Relaxed structures from a DFT study of interstitial H at the coincidence interface of Al3Sc(111) with N-terminated TiN(111)

They can include metastable forms and reference structures, such as a clean host or a free molecule. Learned potentials proposed many of the starting structures, and made any amorphous part.

A slab (Al54HN48Sc18Ti36), relaxed in r2SCAN with the first 36 atoms held:
157
Lattice="8.6688 5.0049 0 -8.6688 5.0049 0 0 0 33.49" pbc="T T F"
Ti -2.889 1.67 12.505
Ti -0.014 1.67 12.505
Ti 2.89 1.67 12.505
Ti -7.231 4.176 12.472
Ti -4.341 4.185 12.505
Ti -1.452 4.176 12.472
Ti 1.438 4.185 12.505
Ti 4.328 4.176 12.472
Ti 7.217 4.185 12.505
Ti -2.904 6.675 12.505
Ti 0.001 6.675 12.505
Ti 2.876 6.675 12.505
N -1.452 2.543 13.804
N 4.328 2.543 13.804
N -8.645 4.993 13.804
N -5.816 4.993 13.804
N -2.866 4.993 13.804
N -0.037 4.993 13.804
N 2.913 4.993 13.804
N 5.742 4.993 13.804
N 1.438 7.548 13.804
N -4.341 2.508 13.945
N 1.438 2.508 13.945
N -1.451 7.513 13.945
Al -5.83 3.368 14.939
Al -2.852 3.368 14.939
Al -0.051 3.368 14.939
Al 2.928 3.368 14.939
Al 5.728 3.368 14.939
Al -7.231 5.793 14.939
Al -1.451 5.793 14.939
Al 4.328 5.793 14.939
Al 0.038 8.373 14.939
Sc -1.452 0.84 15.127
Sc -4.341 5.845 15.127
Sc 1.438 5.845 15.127
H 1.438 2.508 5.439
N -4.341 2.507 6.503
N -1.442 2.523 6.514
N 1.438 2.507 6.456
N 4.319 2.523 6.514
N -8.657 5.01 6.514
N -5.804 5.01 6.514
N -2.906 5.015 6.507
N -0.015 4.994 6.514
N 2.892 4.994 6.514
N 5.783 5.015 6.507
N -1.451 7.512 6.503
N 1.439 7.5 6.507
Ti -1.446 0.842 7.346
Ti -2.907 3.348 7.346
Ti 5.785 3.348 7.346
Ti -4.346 5.847 7.346
Ti 1.439 5.838 7.346
Ti -1.463 5.85 7.346
Ti 4.34 5.85 7.346
Ti -0.006 8.332 7.346
Ti 2.883 8.332 7.346
Ti -0.05 3.366 7.386
Ti 2.927 3.366 7.386
Ti -7.23 5.793 7.386
N -2.895 1.672 8.859
N -0.001 1.676 8.86
N 2.878 1.677 8.86
N -7.23 4.179 8.856
N -4.34 4.178 8.86
N -1.449 4.174 8.856
N 1.439 4.169 8.861
N 4.325 4.174 8.856
N 7.217 4.178 8.86
N -2.897 6.676 8.859
N -0.004 6.678 8.859
N 2.881 6.678 8.859
Ti -4.34 2.508 10.042
Ti -1.454 2.501 10.044
Ti 1.439 2.507 10.041
Ti 4.331 2.501 10.044
Ti -5.778 5.011 10.044
Ti -2.893 5.009 10.032
Ti -0.001 5.015 10.044
Ti 2.879 5.016 10.044
Ti 5.771 5.008 10.033
Ti 8.656 5.011 10.044
Ti -1.451 7.513 10.042
Ti 1.439 7.515 10.033
N -1.454 0.838 11.293
N 1.438 0.845 11.28
N -5.781 3.338 11.278
N -2.901 3.34 11.278
N -0.002 3.339 11.279
N 2.879 3.339 11.28
N 5.778 3.34 11.278
N -4.339 5.843 11.293
N -1.452 5.85 11.278
N 1.439 5.847 11.293
N 4.329 5.85 11.278
N -0.011 8.343 11.278
Al -2.905 1.682 17.403
Al 0.003 1.682 17.401
Al 2.874 1.681 17.403
Sc -7.23 4.177 17.384
Al -4.341 4.165 17.4
Sc -1.451 4.177 17.384
Al 1.438 4.165 17.4
Sc 4.328 4.177 17.384
Al -2.886 6.687 17.401
Al -0.016 6.686 17.403
Al 2.893 6.687 17.401
Al -1.452 9.17 17.4
Sc -4.342 2.511 19.749
Sc 1.437 2.511 19.75
Sc -1.452 7.516 19.749
Al -0.006 0.007 19.773
Al -1.452 2.514 19.775
Al 4.327 2.514 19.775
Al -5.789 5.011 19.774
Al -2.895 5.012 19.773
Al -0.01 5.011 19.774
Al 2.884 5.012 19.773
Al 5.769 5.011 19.774
Al 1.438 7.519 19.775
Sc -1.454 0.846 22.136
Al 1.436 0.843 22.135
Al -5.79 3.348 22.133
Al -2.896 3.348 22.132
Al -0.01 3.348 22.133
Al 2.883 3.349 22.132
Al 5.769 3.348 22.133
Al -1.454 5.848 22.135
Al 4.325 5.848 22.135
Sc -4.344 5.85 22.136
Sc 1.436 5.851 22.136
Al -0.006 8.353 22.132
Al -2.877 1.668 24.537
Al -0.037 1.668 24.537
Sc -7.236 4.185 24.475
Al -4.346 4.214 24.532
Sc -1.457 4.185 24.475
Al 1.433 4.214 24.532
Sc 4.322 4.185 24.476
Al 7.212 4.214 24.532
Al -5.766 6.673 24.537
Al -2.926 6.673 24.537
Al 0.013 6.673 24.537
Al 2.853 6.673 24.537
Sc -4.349 2.524 26.819
Sc 1.43 2.524 26.819
Sc -1.459 7.529 26.819
Al -0.04 0.036 26.984
Al -1.459 2.494 26.991
Al 4.321 2.494 26.991
Al -5.769 5.041 26.99
Al -2.93 5.041 26.984
Al 0.011 5.041 26.99
Al 2.85 5.041 26.984
Al 5.79 5.041 26.99
Al 1.431 7.499 26.991

A slab (Al54HN48Sc18Ti36), relaxed in r2SCAN with the first 36 atoms held:
157
Lattice="8.6688 5.0049 0 -8.6688 5.0049 0 0 0 33.49" pbc="T T F"
Ti -2.889 1.67 12.505
Ti -0.014 1.67 12.505
Ti 2.89 1.67 12.505
Ti -7.231 4.176 12.472
Ti -4.341 4.185 12.505
Ti -1.452 4.176 12.472
Ti 1.438 4.185 12.505
Ti 4.328 4.176 12.472
Ti 7.217 4.185 12.505
Ti -2.904 6.675 12.505
Ti 0.001 6.675 12.505
Ti 2.876 6.675 12.505
N -1.452 2.543 13.804
N 4.328 2.543 13.804
N -8.645 4.993 13.804
N -5.816 4.993 13.804
N -2.866 4.993 13.804
N -0.037 4.993 13.804
N 2.913 4.993 13.804
N 5.742 4.993 13.804
N 1.438 7.548 13.804
N -4.341 2.508 13.945
N 1.438 2.508 13.945
N -1.451 7.513 13.945
Al -5.83 3.368 14.939
Al -2.852 3.368 14.939
Al -0.051 3.368 14.939
Al 2.928 3.368 14.939
Al 5.728 3.368 14.939
Al -7.231 5.793 14.939
Al -1.451 5.793 14.939
Al 4.328 5.793 14.939
Al 0.038 8.373 14.939
Sc -1.452 0.84 15.127
Sc -4.341 5.845 15.127
Sc 1.438 5.845 15.127
N -0.006 0.004 6.503
N -4.341 2.507 6.504
N -1.451 2.507 6.503
N 1.439 2.507 6.504
N 4.328 2.507 6.503
N -5.786 5.009 6.503
N -2.896 5.009 6.503
N -0.006 5.009 6.503
N 2.884 5.009 6.503
N 5.773 5.009 6.503
N -1.451 7.512 6.504
N 1.439 7.512 6.503
Ti -1.451 0.839 7.331
Ti 1.439 0.838 7.332
Ti -5.785 3.341 7.332
Ti -2.895 3.341 7.332
Ti -0.006 3.341 7.332
Ti 2.884 3.341 7.332
Ti 5.773 3.341 7.332
Ti -4.341 5.843 7.331
Ti -1.451 5.843 7.332
Ti 1.439 5.843 7.331
Ti 4.328 5.843 7.332
Ti -0.006 8.346 7.332
N -2.896 1.673 8.868
N -0.007 1.673 8.868
N 2.884 1.673 8.868
N -7.23 4.176 8.867
N -4.341 4.176 8.869
N -1.451 4.176 8.867
N 1.439 4.176 8.869
N 4.328 4.176 8.867
N 7.218 4.176 8.869
N -2.896 6.678 8.868
N -0.006 6.678 8.868
N 2.883 6.678 8.868
Ti -0.008 0.007 10.025
Ti -4.341 2.508 10.033
Ti -1.451 2.506 10.025
Ti 1.439 2.508 10.033
Ti 4.328 2.506 10.025
Ti -5.783 5.011 10.025
Ti -2.897 5.012 10.025
Ti -0.004 5.011 10.025
Ti 2.882 5.012 10.025
Ti 5.775 5.011 10.025
Ti -1.451 7.513 10.033
Ti 1.439 7.511 10.025
N -1.451 0.84 11.29
N 1.438 0.844 11.277
N -5.782 3.34 11.277
N -2.9 3.34 11.277
N -0.003 3.34 11.277
N 2.879 3.34 11.277
N 5.777 3.34 11.277
N -4.341 5.845 11.29
N -1.451 5.849 11.277
N 1.438 5.845 11.29
N 4.328 5.849 11.277
N -0.01 8.345 11.277
Al -2.907 1.682 17.402
Al 0.004 1.683 17.4
Al 2.875 1.681 17.404
Sc -7.231 4.178 17.385
Al -4.342 4.164 17.4
Sc -1.452 4.178 17.385
Al 1.437 4.165 17.4
Sc 4.328 4.178 17.384
Al 7.217 4.166 17.401
Al -2.886 6.688 17.401
Al -0.017 6.688 17.402
Al 2.891 6.687 17.402
Sc -4.345 2.509 19.749
Sc 1.44 2.509 19.749
Sc -1.452 7.519 19.749
Al -0.006 0.009 19.775
Al -1.453 2.515 19.772
Al 4.328 2.512 19.775
Al -5.788 5.012 19.776
Al -2.894 5.011 19.772
Al -0.012 5.01 19.773
Al 2.881 5.011 19.774
Al 5.769 5.014 19.774
Al 1.436 7.518 19.776
Sc -1.455 0.849 22.138
Al 1.436 0.843 22.141
Al -5.789 3.349 22.139
Al -2.904 3.345 22.118
Al -0.004 3.344 22.117
Al 2.882 3.348 22.139
Al 5.77 3.347 22.141
Sc -4.338 5.849 22.139
Sc 1.431 5.848 22.139
Al 4.324 5.849 22.142
Al -1.454 5.857 22.121
Al -0.008 8.353 22.139
Sc -1.457 4.184 24.438
Al -2.879 1.673 24.549
Al -0.035 1.672 24.548
Sc -7.235 4.186 24.478
Al -4.343 4.211 24.545
Al 1.429 4.21 24.544
Sc 4.321 4.185 24.477
Al 7.212 4.218 24.545
Al -5.762 6.671 24.547
Al 2.849 6.671 24.547
Al -2.922 6.673 24.55
Al 0.008 6.673 24.551
H -1.454 4.182 26.317
Sc 1.445 2.514 26.85
Sc -1.459 7.547 26.855
Sc 4.305 7.52 26.852
Al -0.031 0.029 26.975
Al 4.319 2.507 26.987
Al -5.777 5.036 26.983
Al 2.857 5.035 26.974
Al 5.78 5.032 26.983
Al 1.433 7.511 26.986
Al -1.46 2.486 27.098
Al -2.929 5.043 27.087
Al 0.012 5.043 27.097

A slab (Al54HN48Sc18Ti36), relaxed in r2SCAN with the first 36 atoms held:
157
Lattice="8.6688 5.0049 0 -8.6688 5.0049 0 0 0 33.49" pbc="T T F"
Ti -2.889 1.67 12.505
Ti -0.014 1.67 12.505
Ti 2.89 1.67 12.505
Ti -7.231 4.176 12.472
Ti -4.341 4.185 12.505
Ti -1.452 4.176 12.472
Ti 1.438 4.185 12.505
Ti 4.328 4.176 12.472
Ti 7.217 4.185 12.505
Ti -2.904 6.675 12.505
Ti 0.001 6.675 12.505
Ti 2.876 6.675 12.505
N -1.452 2.543 13.804
N 4.328 2.543 13.804
N -8.645 4.993 13.804
N -5.816 4.993 13.804
N -2.866 4.993 13.804
N -0.037 4.993 13.804
N 2.913 4.993 13.804
N 5.742 4.993 13.804
N 1.438 7.548 13.804
N -4.341 2.508 13.945
N 1.438 2.508 13.945
N -1.451 7.513 13.945
Al -5.83 3.368 14.939
Al -2.852 3.368 14.939
Al -0.051 3.368 14.939
Al 2.928 3.368 14.939
Al 5.728 3.368 14.939
Al -7.231 5.793 14.939
Al -1.451 5.793 14.939
Al 4.328 5.793 14.939
Al 0.038 8.373 14.939
Sc -1.452 0.84 15.127
Sc -4.341 5.845 15.127
Sc 1.438 5.845 15.127
N -0.006 0.004 6.502
N -4.341 2.507 6.503
N -1.451 2.507 6.502
N 1.439 2.507 6.503
N 4.328 2.507 6.502
N -5.786 5.009 6.502
N -2.896 5.009 6.502
N -0.006 5.009 6.502
N 2.884 5.009 6.502
N 5.773 5.009 6.502
N -1.451 7.512 6.503
N 1.439 7.512 6.502
Ti -1.451 0.839 7.33
Ti 1.439 0.838 7.331
Ti -5.786 3.341 7.331
Ti -2.895 3.341 7.331
Ti -0.006 3.341 7.331
Ti 2.884 3.341 7.331
Ti 5.773 3.341 7.331
Ti -4.341 5.843 7.33
Ti -1.451 5.843 7.331
Ti 1.439 5.843 7.33
Ti 4.328 5.843 7.331
Ti -0.006 8.346 7.331
N -2.896 1.673 8.867
N -0.007 1.673 8.868
N 2.884 1.673 8.868
N -7.23 4.176 8.866
N -4.341 4.176 8.868
N -1.451 4.176 8.866
N 1.439 4.176 8.868
N 4.328 4.176 8.866
N 7.218 4.176 8.868
N -2.896 6.678 8.868
N -0.006 6.678 8.868
N 2.883 6.678 8.868
Ti -0.008 0.007 10.025
Ti -4.341 2.508 10.033
Ti -1.451 2.506 10.025
Ti 1.439 2.508 10.033
Ti 4.328 2.506 10.025
Ti -5.783 5.011 10.025
Ti -2.897 5.012 10.024
Ti -0.004 5.011 10.025
Ti 2.882 5.012 10.025
Ti 5.775 5.011 10.025
Ti -1.451 7.513 10.033
Ti 1.439 7.511 10.025
N -1.451 0.84 11.29
N 1.438 0.844 11.277
N -5.782 3.34 11.276
N -2.9 3.34 11.276
N -0.003 3.34 11.276
N 2.879 3.34 11.277
N 5.777 3.34 11.276
N -4.341 5.845 11.29
N -1.451 5.849 11.277
N 1.438 5.845 11.29
N 4.328 5.849 11.277
N -0.01 8.345 11.277
Al -2.906 1.682 17.403
Al 0.003 1.682 17.401
Al 2.874 1.682 17.404
Sc -7.23 4.177 17.383
Al -4.341 4.164 17.4
Sc -1.451 4.177 17.384
Al 1.438 4.164 17.399
Sc 4.328 4.177 17.384
Al -2.886 6.686 17.401
Al -0.016 6.686 17.403
Al 2.891 6.686 17.404
Al -1.451 9.169 17.4
Sc 1.438 2.511 19.749
Sc -1.451 7.516 19.749
Al -0.005 0.006 19.773
Sc -4.341 2.511 19.751
Al -1.452 2.514 19.775
Al 4.328 2.514 19.774
Al -5.787 5.011 19.772
Al -2.894 5.011 19.773
Al -0.009 5.011 19.773
Al 2.884 5.011 19.775
Al 5.77 5.011 19.772
Al 1.437 7.518 19.775
Sc -1.457 0.846 22.14
Al 1.436 0.841 22.131
Al -5.794 3.349 22.13
Al -2.897 3.347 22.133
Al -0.012 3.348 22.125
Al 2.882 3.346 22.129
Al 5.767 3.348 22.128
Sc -4.344 5.845 22.14
Al -1.454 5.846 22.127
Al 4.324 5.842 22.133
Sc 1.438 5.851 22.143
Al -0.008 8.353 22.13
Al -0.019 1.666 24.507
Sc -1.454 4.186 24.467
Al 1.432 4.211 24.532
Sc 4.316 4.18 24.466
Al 7.209 4.214 24.533
Al -5.766 6.669 24.541
Al -2.919 6.688 24.507
Al 0.013 6.671 24.54
Sc 1.428 9.184 24.467
Al -2.877 1.664 24.559
Al -4.348 4.214 24.552
Al 2.866 6.678 24.551
Sc 1.413 2.518 26.812
Sc -1.472 7.517 26.812
Al -1.427 2.443 26.948
Sc -4.332 2.535 26.86
Al -2.961 5.092 26.944
Al 4.298 2.507 27.005
Al -5.801 5.039 26.994
Al -0.014 5.024 26.963
Al 2.836 5.031 26.994
Al 5.773 5.009 26.993
Al 8.627 5.015 26.995
Al 1.419 7.492 27.002
H -2.783 3.424 27.804

A slab (Al54HN48Sc18Ti36), relaxed in r2SCAN with the first 36 atoms held:
157
Lattice="8.6688 5.0049 0 -8.6688 5.0049 0 0 0 33.49" pbc="T T F"
Ti -2.889 1.67 12.505
Ti -0.014 1.67 12.505
Ti 2.89 1.67 12.505
Ti -7.231 4.176 12.472
Ti -4.341 4.185 12.505
Ti -1.452 4.176 12.472
Ti 1.438 4.185 12.505
Ti 4.328 4.176 12.472
Ti 7.217 4.185 12.505
Ti -2.904 6.675 12.505
Ti 0.001 6.675 12.505
Ti 2.876 6.675 12.505
N -1.452 2.543 13.804
N 4.328 2.543 13.804
N -8.645 4.993 13.804
N -5.816 4.993 13.804
N -2.866 4.993 13.804
N -0.037 4.993 13.804
N 2.913 4.993 13.804
N 5.742 4.993 13.804
N 1.438 7.548 13.804
N -4.341 2.508 13.945
N 1.438 2.508 13.945
N -1.451 7.513 13.945
Al -5.83 3.368 14.939
Al -2.852 3.368 14.939
Al -0.051 3.368 14.939
Al 2.928 3.368 14.939
Al 5.728 3.368 14.939
Al -7.231 5.793 14.939
Al -1.451 5.793 14.939
Al 4.328 5.793 14.939
Al 0.038 8.373 14.939
Sc -1.452 0.84 15.127
Sc -4.341 5.845 15.127
Sc 1.438 5.845 15.127
N -0.006 0.004 6.502
N -4.341 2.507 6.503
N -1.451 2.507 6.502
N 1.439 2.507 6.503
N 4.328 2.507 6.502
N -5.786 5.009 6.502
N -2.896 5.009 6.502
N -0.006 5.009 6.502
N 2.884 5.009 6.502
N 5.773 5.009 6.502
N -1.451 7.512 6.503
N 1.439 7.512 6.502
Ti -1.451 0.839 7.33
Ti 1.439 0.838 7.332
Ti -5.786 3.341 7.332
Ti -2.895 3.341 7.332
Ti -0.006 3.341 7.331
Ti 2.884 3.341 7.332
Ti 5.773 3.341 7.331
Ti -4.341 5.843 7.33
Ti -1.451 5.843 7.332
Ti 1.439 5.843 7.33
Ti 4.328 5.843 7.332
Ti -0.006 8.346 7.332
N -2.896 1.673 8.868
N -0.007 1.673 8.868
N 2.884 1.673 8.868
N -7.23 4.176 8.866
N -4.341 4.176 8.868
N -1.451 4.176 8.866
N 1.439 4.176 8.868
N 4.328 4.176 8.866
N 7.218 4.176 8.868
N -2.896 6.678 8.868
N -0.006 6.678 8.868
N 2.883 6.678 8.868
Ti -0.008 0.007 10.025
Ti -4.341 2.508 10.033
Ti -1.451 2.506 10.025
Ti 1.439 2.508 10.033
Ti 4.328 2.506 10.025
Ti -5.783 5.011 10.025
Ti -2.898 5.012 10.024
Ti -0.004 5.011 10.025
Ti 2.882 5.012 10.025
Ti 5.775 5.011 10.025
Ti -1.451 7.513 10.033
Ti 1.439 7.511 10.025
N -1.451 0.84 11.29
N 1.438 0.844 11.277
N -5.782 3.34 11.276
N -2.9 3.34 11.276
N -0.002 3.34 11.276
N 2.879 3.34 11.277
N 5.777 3.34 11.276
N -4.341 5.845 11.29
N -1.451 5.849 11.277
N 1.438 5.845 11.29
N 4.328 5.849 11.277
N -0.01 8.345 11.277
Al -2.906 1.681 17.402
Al 0.003 1.682 17.401
Al 2.874 1.681 17.404
Sc -7.23 4.177 17.387
Al -4.341 4.164 17.398
Sc -1.451 4.178 17.385
Al 1.438 4.164 17.4
Sc 4.328 4.178 17.385
Al -2.886 6.687 17.4
Al -0.017 6.686 17.403
Al 2.893 6.686 17.401
Al -1.452 9.168 17.398
Sc -4.342 2.511 19.748
Sc -1.453 7.516 19.748
Al -0.008 0.007 19.772
Al -1.453 2.515 19.774
Sc 1.437 2.51 19.752
Al 4.328 2.515 19.773
Al -5.788 5.011 19.773
Al -2.895 5.011 19.773
Al -0.01 5.011 19.774
Al 2.884 5.011 19.773
Al 5.768 5.01 19.773
Al 1.437 7.52 19.777
Sc -1.457 0.845 22.13
Al 1.436 0.836 22.14
Al -5.786 3.348 22.136
Al -2.897 3.348 22.134
Al -0.015 3.347 22.133
Al 2.887 3.347 22.132
Al 5.77 3.348 22.134
Sc -4.341 5.849 22.129
Al -1.454 5.843 22.133
Sc 1.436 5.847 22.135
Al 4.325 5.844 22.133
Al -0.011 8.353 22.136
Al -2.878 1.662 24.534
Al -0.034 1.663 24.53
Al -4.346 4.216 24.524
Sc -1.451 4.177 24.488
Al 1.433 4.223 24.516
Sc 4.317 4.176 24.487
Al 7.212 4.216 24.523
Al -5.77 6.669 24.53
Al -2.925 6.667 24.534
Al 0.004 6.682 24.514
Al 2.863 6.682 24.512
Sc 1.433 9.18 24.487
Sc -4.354 2.529 26.809
Sc 1.43 2.568 26.811
Sc -1.455 7.534 26.809
Al -0.034 0.042 26.986
Al -1.472 2.483 26.982
Al -5.774 5.049 26.992
Al -2.949 5.043 27
Al 5.808 5.042 27.006
Al -0.086 5.062 26.98
Al 2.946 5.061 26.974
Al -4.336 7.489 26.98
Al 1.43 7.492 26.977
H 1.432 4.347 27.784
